Relaxed surfaces of Bi4As4SO11 (P1)

Miller indices refer to the conventional cell with roughly a = 5.6 Å, b = 12.7 Å, c = 4.5 Å, alpha = 90.2°, beta = 96.0°, gamma = 88.0°. A slab's termination, or an adsorbate's site, needn't be the most stable one. Unless it was free, the lattice is the bulk crystal's, which may come from another functional.

A (010) slab (4 As, 4 Bi, 11 O and 1 S atoms), relaxed in r2SCAN+D4 with the first 8 atoms held:
20
Lattice="4.5212 0 0 -0.6159 5.6293 0 0 0 25.4242" pbc="T T F"
S 2.315 0.348 10.324
Bi -0.125 2.147 10.992
O 2.406 3.124 11.019
As 1.994 4.513 12.018
O 0.309 4.047 12.222
O 3.61 1.876 13.81
As 1.897 1.428 13.891
Bi 4.062 3.831 14.705
O 2.682 1.405 7.383
As -0.121 1.842 7.378
O 0.287 0.129 7.807
Bi 1.697 5.011 7.981
O 0.046 2.755 8.907
O 1.51 2.937 14.742
O 1.927 0.27 15.24
O 3.814 3.017 16.705
O 4.138 0.074 17.33
Bi 2.131 0.885 17.267
O 1.146 4.523 17.955
As 3.949 4.117 18.099

A (010) slab (4 As, 4 Bi, 11 O and 1 S atoms), relaxed in r2SCAN+D4 with the first 10 atoms held:
20
Lattice="4.5212 0 0 -0.6159 5.6293 0 0 0 25.5992" pbc="T T F"
O 3.851 3.067 10.192
O 4.065 0.124 10.638
Bi 2.089 1.041 10.66
As 3.824 4.237 11.515
O 1.032 4.697 11.614
O 2.749 1.216 13.377
As -0.054 1.68 13.56
Bi 1.719 4.826 14.13
O 0.316 0.041 14.164
O -0.03 2.713 15.014
As 1.966 1.343 7.289
O 3.684 1.747 7.43
O 1.54 2.91 8.097
Bi 4.049 3.721 8.17
O 1.841 0.227 8.674
S 2.375 0.264 16.47
Bi -0.097 2.15 17.118
O 2.369 2.985 17.347
O 0.206 4.021 18.232
As 1.904 4.438 18.25
